Relaxed structures from a DFT study of a free-standing (001) film of 6 cation layers cut from monoclinic (P21/c) HfO2; with 3 H2O taken up on each face per 26 Å² cell

They can include metastable forms, forms that only their symmetry keeps from distorting, and reference structures, such as a clean host or a free molecule. Many lattices were held, and may come from another functional. Learned potentials proposed many of the starting structures, and made any amorphous part.

A film (12 H, 12 Hf and 30 O atoms), relaxed in r2SCAN+rVV10:
54
Lattice="5.0868 0 0 0 5.1829 0 0 0 33.7" pbc="T T F"
O 5.039 0.329 6.992
H 4.86 4.584 7.205
H 3.098 0.773 7.373
H 1.537 0.614 7.531
H 4.856 0.769 7.882
O 2.366 0.898 8.001
H 3.208 3.103 8.678
O 3.846 3.742 9.02
O 4.593 1.188 9.341
H 0.55 5.124 9.574
O 1.163 4.393 9.868
Hf 3.005 0.233 10.149
Hf 0.016 2.75 10.548
O 1.821 1.799 10.754
O 3.568 3.974 11.569
O 4.058 1.282 11.808
O 0.751 3.41 12.483
Hf 2.491 2.392 12.74
Hf 4.704 4.965 13.181
O 1.365 0.826 13.401
O 3.132 3.841 14.156
O 3.64 1.341 14.369
O 0.336 4.357 15.091
Hf 2.081 0.22 15.334
Hf 4.275 2.807 15.77
O 0.934 1.769 16.008
O 2.711 3.936 16.745
O 3.218 1.254 16.955
O 4.995 3.422 17.692
Hf 1.655 2.384 17.929
Hf 3.849 4.97 18.365
O 0.506 0.833 18.608
O 2.289 3.85 19.331
O 2.797 1.35 19.544
O 4.564 4.365 20.299
Hf 1.225 0.225 20.518
Hf 3.438 2.798 20.96
O 0.091 1.781 21.217
O 1.871 3.908 21.892
O 2.361 1.216 22.131
O 4.108 3.391 22.946
Hf 0.826 2.44 23.151
Hf 2.924 4.957 23.551
O 4.766 0.796 23.831
H 0.292 0.065 24.125
O 1.336 4.001 24.359
O 2.083 1.448 24.68
H 2.721 2.087 25.021
O 3.564 4.292 25.699
H 1.074 4.421 25.818
H 4.393 4.577 26.169
H 2.831 4.418 26.326
H 1.07 0.607 26.494
O 0.891 4.862 26.708

A film (12 H, 12 Hf and 30 O atoms), relaxed in r2SCAN+rVV10:
54
Lattice="5.0868 0 0 0 5.1829 0 0 0 34.2" pbc="T T F"
O 5.046 0.318 6.988
H 4.869 4.572 7.197
H 3.106 0.76 7.371
H 1.544 0.602 7.528
H 4.863 0.754 7.88
O 2.373 0.885 7.998
H 3.214 3.088 8.676
O 3.852 3.726 9.018
O 4.6 1.172 9.339
H 0.556 5.108 9.572
O 1.17 4.377 9.865
Hf 3.011 0.217 10.147
Hf 0.022 2.734 10.546
O 1.828 1.784 10.752
O 3.573 3.958 11.567
O 4.064 1.265 11.806
O 0.756 3.392 12.482
Hf 2.496 2.375 12.737
Hf 4.708 4.949 13.179
O 1.371 0.807 13.397
O 3.137 3.823 14.154
O 3.645 1.323 14.365
O 0.339 4.342 15.092
Hf 2.085 0.202 15.331
Hf 4.279 2.789 15.768
O 0.941 1.755 16.001
O 2.715 3.918 16.743
O 3.224 1.236 16.949
O 4.996 3.396 17.694
Hf 1.658 2.362 17.925
Hf 3.856 4.954 18.359
O 0.519 0.803 18.594
O 2.293 3.83 19.328
O 2.802 1.331 19.538
O 4.566 4.358 20.297
Hf 1.235 0.197 20.516
Hf 3.433 2.791 20.95
O 0.107 1.774 21.19
O 1.892 3.91 21.901
O 2.379 1.217 22.123
O 4.134 3.38 22.926
Hf 0.793 2.334 23.137
Hf 3.046 4.987 23.509
O 4.784 0.781 23.775
H 0.652 4.687 24.272
O 1.338 3.976 24.422
O 2.114 1.433 24.703
H 2.781 2.067 24.997
O 3.613 4.308 25.662
H 1.083 0.912 25.97
H 4.341 4.84 26.083
H 2.802 4.439 26.171
O 0.566 0.558 26.741
H 0.278 1.345 27.212

A film (12 H, 12 Hf and 30 O atoms), relaxed in r2SCAN+rVV10:
54
Lattice="5.0868 0 0 0 5.1829 0 0 0 34.6" pbc="T T F"
H 4.997 2.207 7.02
O 4.984 1.287 7.306
H 3.103 0.896 7.799
H 1.523 0.932 7.949
H 4.822 1.329 8.319
O 2.375 0.937 8.445
H 3.19 3.111 9.151
O 3.855 3.731 9.475
O 4.612 1.177 9.781
H 0.575 5.068 9.926
O 1.187 4.367 10.277
Hf 3.022 0.222 10.585
Hf 0.028 2.747 10.995
O 1.829 1.781 11.202
O 3.576 3.97 12.016
O 4.07 1.276 12.25
O 0.768 3.414 12.915
Hf 2.499 2.381 13.181
Hf 4.71 4.957 13.626
O 1.366 0.825 13.853
O 3.139 3.83 14.601
O 3.646 1.328 14.814
O 0.346 4.337 15.53
Hf 2.085 0.209 15.78
Hf 4.278 2.796 16.217
O 0.932 1.748 16.461
O 2.712 3.922 17.192
O 3.219 1.241 17.402
O 5 3.415 18.134
Hf 1.654 2.368 18.378
Hf 3.847 4.955 18.814
O 0.499 0.827 19.064
O 2.286 3.836 19.78
O 2.793 1.335 19.993
O 4.566 4.34 20.742
Hf 1.222 0.208 20.968
Hf 3.433 2.784 21.413
O 0.078 1.752 21.679
O 1.862 3.89 22.345
O 2.356 1.196 22.578
O 4.103 3.385 23.393
Hf 0.817 2.42 23.599
Hf 2.911 4.945 24.009
O 4.745 0.799 24.317
H 0.271 0.098 24.669
O 1.321 3.989 24.814
O 2.077 1.435 25.119
H 2.742 2.055 25.444
O 3.559 4.23 26.15
H 1.113 3.842 26.277
H 4.411 4.24 26.645
H 2.831 4.274 26.796
O 0.953 3.888 27.29
H 0.939 2.97 27.58

A film (12 H, 12 Hf and 30 O atoms), relaxed in r2SCAN+rVV10:
54
Lattice="5.0868 0 0 0 5.1829 0 0 0 34.8" pbc="T T F"
H 0.549 3.846 7.021
O 0.265 4.63 7.499
H 3.128 0.736 8.075
H 1.587 0.343 8.163
H 4.843 4.27 8.273
O 2.318 0.87 8.585
H 3.149 3.11 9.25
O 3.816 3.744 9.545
O 4.59 1.199 9.827
H 0.19 0.488 9.976
O 1.146 4.392 10.468
Hf 2.883 0.188 10.739
Hf 0.049 2.842 11.11
O 1.793 1.792 11.324
O 3.55 3.958 12.124
O 4.036 1.266 12.348
O 0.738 3.406 13.055
Hf 2.496 2.384 13.3
Hf 4.693 4.978 13.733
O 1.361 0.82 13.955
O 3.126 3.843 14.711
O 3.634 1.344 14.923
O 0.323 4.369 15.654
Hf 2.072 0.219 15.891
Hf 4.269 2.812 16.326
O 0.931 1.777 16.559
O 2.703 3.937 17.302
O 3.213 1.255 17.508
O 4.985 3.416 18.252
Hf 1.647 2.381 18.484
Hf 3.844 4.974 18.919
O 0.507 0.823 19.156
O 2.282 3.848 19.888
O 2.791 1.349 20.099
O 4.555 4.373 20.856
Hf 1.223 0.215 21.078
Hf 3.42 2.809 21.511
O 0.092 1.788 21.755
O 1.88 3.927 22.462
O 2.366 1.235 22.686
O 4.123 3.4 23.486
Hf 0.78 2.351 23.7
Hf 3.033 5.004 24.071
O 4.77 0.801 24.341
H 0.639 4.704 24.835
O 1.326 3.993 24.984
O 2.1 1.449 25.266
H 2.768 2.083 25.559
O 3.599 4.321 26.225
H 1.07 0.925 26.537
H 4.328 4.851 26.647
H 2.789 4.453 26.734
O 0.558 0.569 27.31
H 0.266 1.356 27.779

A film (12 H, 12 Hf and 30 O atoms), relaxed in r2SCAN+rVV10:
54
Lattice="5.0868 0 0 0 5.1829 0 0 0 34.4" pbc="T T F"
H 0.602 3.842 6.982
O 0.312 4.63 7.45
H 3.163 0.75 8.019
H 1.624 0.349 8.107
H 4.882 4.276 8.222
O 2.353 0.882 8.528
H 3.183 3.122 9.194
O 3.85 3.757 9.488
O 4.626 1.213 9.768
H 0.226 0.502 9.918
O 1.181 4.407 10.414
Hf 2.919 0.203 10.682
Hf 0.084 2.855 11.052
O 1.829 1.808 11.265
O 3.586 3.973 12.067
O 4.072 1.28 12.289
O 0.772 3.417 12.999
Hf 2.532 2.399 13.241
Hf 4.73 4.993 13.673
O 1.398 0.833 13.894
O 3.162 3.858 14.653
O 3.671 1.359 14.863
O 0.36 4.385 15.594
Hf 2.109 0.235 15.831
Hf 4.306 2.828 16.266
O 0.967 1.791 16.499
O 2.74 3.954 17.244
O 3.249 1.272 17.448
O 5.025 3.436 18.186
Hf 1.684 2.397 18.424
Hf 3.88 4.988 18.859
O 0.539 0.846 19.098
O 2.316 3.865 19.832
O 2.825 1.365 20.04
O 4.599 4.375 20.782
Hf 1.259 0.23 21.014
Hf 3.456 2.829 21.459
O 0.11 1.779 21.71
O 1.9 3.941 22.41
O 2.4 1.25 22.622
O 4.16 3.443 23.409
Hf 0.818 2.375 23.629
Hf 3.033 5.023 24.027
O 4.751 0.848 24.33
H 0.613 4.743 24.814
O 1.286 4.016 24.934
O 2.134 1.481 25.122
H 4.643 1.433 25.919
H 1.691 1.407 25.976
O 3.483 4.266 26.205
H 2.577 3.907 26.278
H 4.072 3.491 26.379
O 4.812 1.903 26.782
H 4.312 1.382 27.418

A film (12 H, 12 Hf and 30 O atoms), relaxed in r2SCAN+rVV10:
54
Lattice="5.0868 0 0 0 5.1829 0 0 0 34.1" pbc="T T F"
H 1.647 3.833 6.985
O 1.144 3.312 7.619
H 1.881 1.722 8.026
H 3.375 1.305 8.123
O 2.47 0.947 8.199
H 4.265 3.803 8.423
H 1.311 3.781 8.483
O 3.822 3.729 9.277
O 4.67 1.195 9.463
H 0.256 0.467 9.585
O 1.204 4.364 10.073
Hf 2.924 0.187 10.373
Hf 0.051 2.834 10.77
O 1.797 1.769 10.989
O 3.556 3.958 11.777
O 4.057 1.268 11.987
O 0.756 3.423 12.693
Hf 2.5 2.378 12.94
Hf 4.697 4.978 13.384
O 1.36 0.828 13.612
O 3.131 3.841 14.359
O 3.641 1.341 14.564
O 0.329 4.365 15.301
Hf 2.077 0.217 15.538
Hf 4.274 2.808 15.972
O 0.935 1.773 16.206
O 2.707 3.933 16.95
O 3.218 1.251 17.151
O 4.99 3.411 17.895
Hf 1.652 2.376 18.129
Hf 3.848 4.967 18.563
O 0.51 0.819 18.8
O 2.285 3.842 19.537
O 2.795 1.342 19.742
O 4.566 4.356 20.488
Hf 1.228 0.206 20.717
Hf 3.425 2.806 21.161
O 0.083 1.76 21.408
O 1.869 3.916 22.114
O 2.37 1.225 22.324
O 4.128 3.415 23.111
Hf 0.788 2.349 23.331
Hf 3.002 4.996 23.728
O 4.721 0.82 24.028
H 0.582 4.716 24.515
O 1.255 3.989 24.637
O 2.103 1.454 24.824
H 4.614 1.401 25.617
H 1.66 1.379 25.678
O 3.456 4.234 25.901
H 2.551 3.876 25.977
H 4.046 3.46 26.073
O 4.782 1.87 26.481
H 4.278 1.35 27.115
